Relaxed surfaces of CdCa3S4 (Pm-3m)

Miller indices refer to the conventional cell with roughly a = 5.6 Å. A slab's termination, or an adsorbate's site, needn't be the most stable one. Unless it was free, the lattice is the bulk crystal's, which may come from another functional.

A (100) slab (18 Ca, 6 Cd and 24 S atoms), relaxed in r2SCAN+rVV10 with the first 16 atoms held:
48
Lattice="7.9427 0 0 0 7.9427 0 0 0 29.0608" pbc="T T F"
Cd 0 0 13.126
Ca 3.971 0 13.126
S 1.986 1.986 13.126
S 5.957 1.986 13.126
Ca 0 3.971 13.126
Cd 3.971 3.971 13.126
S 1.986 5.957 13.126
S 5.957 5.957 13.126
S 0 0 15.934
S 3.971 0 15.934
Ca 1.986 1.986 15.934
Ca 5.957 1.986 15.934
S 0 3.971 15.934
S 3.971 3.971 15.934
Ca 1.986 5.957 15.934
Ca 5.957 5.957 15.934
S 6.207 1.736 7.423
S 2.233 2.233 7.424
S 5.707 5.707 7.423
S 1.738 6.204 7.424
Ca 3.974 0 7.465
Ca 7.94 3.971 7.465
Cd 0.008 0.007 7.731
Cd 3.963 3.978 7.731
S 3.972 0 10.261
Ca 2.002 2.002 10.297
Ca 5.973 1.97 10.296
S 0 3.971 10.261
Ca 5.941 5.941 10.296
Ca 1.969 5.973 10.297
S 0.001 0 10.436
S 3.97 3.972 10.436
S 1.986 1.986 18.733
S 5.958 1.985 18.733
S 1.985 5.957 18.733
S 5.956 5.956 18.733
Cd 0 -0.001 18.785
Ca 3.971 0 18.753
Ca 0 3.971 18.753
Cd 3.971 3.971 18.785
S 0 0 21.513
Ca 1.986 1.985 21.47
Ca 5.957 1.985 21.47
S 3.971 3.971 21.513
Ca 1.986 5.957 21.47
Ca 5.957 5.957 21.47
S 3.971 0 21.627
S 0 3.971 21.627

A (110) slab (9 Ca, 3 Cd and 12 S atoms), relaxed in r2SCAN+rVV10:
24
Lattice="5.6163 0 0 0 7.9427 0 0 0 26.934" pbc="T T F"
S 0 5.776 7.58
Ca 2.808 5.825 7.713
S 2.808 7.893 9.437
Ca 0 7.846 9.488
S 2.808 3.957 9.554
Cd 0 4.233 9.662
S 0 2.04 11.357
Ca 2.808 1.965 11.397
Ca 2.808 5.964 11.513
S 0 6.067 11.602
Cd 0 0.13 13.467
S 2.808 0.058 13.467
Ca 0 3.945 13.467
S 2.808 3.936 13.467
S 0 6.067 15.332
Ca 2.808 5.964 15.421
Ca 2.808 1.965 15.537
S 0 2.04 15.577
Cd 0 4.233 17.272
S 2.808 3.957 17.38
Ca 0 7.846 17.446
S 2.808 7.893 17.497
Ca 2.808 5.825 19.221
S 0 5.776 19.354

A (310) slab (18 Ca, 6 Cd and 24 S atoms), relaxed in r2SCAN+rVV10 with the first 20 atoms held:
48
Lattice="5.6163 0 0 0 17.7604 0 0 0 27.4522" pbc="T T F"
S 0 4.44 11.95
Ca 2.808 4.44 11.95
S 0 13.32 11.95
Ca 2.808 13.32 11.95
Cd 0 1.776 12.838
S 2.808 1.776 12.838
Ca 0 10.656 12.838
S 2.808 10.656 12.838
S 0 7.992 13.726
Ca 2.808 7.992 13.726
S 0 16.872 13.726
Ca 2.808 16.872 13.726
Ca 0 5.328 14.614
S 2.808 5.328 14.614
Cd 0 14.208 14.614
S 2.808 14.208 14.614
S 0 2.664 15.502
Ca 2.808 2.664 15.502
S 0 11.544 15.502
Ca 2.808 11.544 15.502
S 2.808 17.565 7.544
Cd 0 17.358 7.963
S 0 14.822 8.411
Ca 2.808 14.946 8.386
S 2.808 12.322 9.283
Cd 0 12.298 9.52
Ca 2.808 0.739 10.098
S 0 9.693 10.146
S 0 0.895 10.193
Ca 2.808 9.706 10.18
S 2.808 7.053 11.037
Ca 0 15.946 11.064
S 2.808 15.94 11.068
Cd 0 7.099 11.283
Ca 0 0.005 16.309
S 2.808 8.951 16.378
S 2.808 0.048 16.463
Cd 0 8.935 16.491
S 0 15.122 17.214
Ca 2.808 15.11 17.192
S 0 6.354 17.255
Ca 2.808 6.419 17.284
Ca 0 12.493 18.074
S 2.808 12.517 18.221
Ca 2.808 9.846 19.002
S 0 9.906 19.084
Ca 0 7.305 19.774
S 2.808 7.212 19.934

A (210) slab (15 Ca, 5 Cd and 20 S atoms), relaxed in r2SCAN+rVV10 with the first 16 atoms held:
40
Lattice="5.6163 0 0 0 12.5585 0 0 0 28.8343" pbc="T T F"
Cd 0 2.512 12.533
S 2.808 2.512 12.533
S 0 8.791 12.533
Ca 2.808 8.791 12.533
S 0 0 13.789
Ca 2.808 0 13.789
Ca 0 6.279 13.789
S 2.808 6.279 13.789
S 0 3.768 15.045
Ca 2.808 3.768 15.045
Cd 0 10.047 15.045
S 2.808 10.047 15.045
Ca 0 1.256 16.301
S 2.808 1.256 16.301
S 0 7.535 16.301
Ca 2.808 7.535 16.301
S 2.808 12.415 7.571
Cd 0 12.265 8.013
S 0 9.81 8.798
Ca 2.808 9.942 8.76
Ca 2.808 1.124 9.979
S 2.808 7.474 10.013
S 0 1.279 10.05
Cd 0 7.494 10.243
S 0 5.025 11.239
Ca 2.808 5.082 11.313
Ca 0 11.275 11.288
S 2.808 11.266 11.287
S 2.808 5.076 17.528
Ca 2.808 11.222 17.457
S 0 11.264 17.48
Cd 0 5.05 17.61
Ca 0 8.8 18.726
S 0 2.605 18.771
Ca 2.808 2.685 18.788
S 2.808 8.851 18.871
Ca 2.808 6.308 20.005
S 0 6.376 20.062
Ca 0 3.908 21.125
S 2.808 3.839 21.301
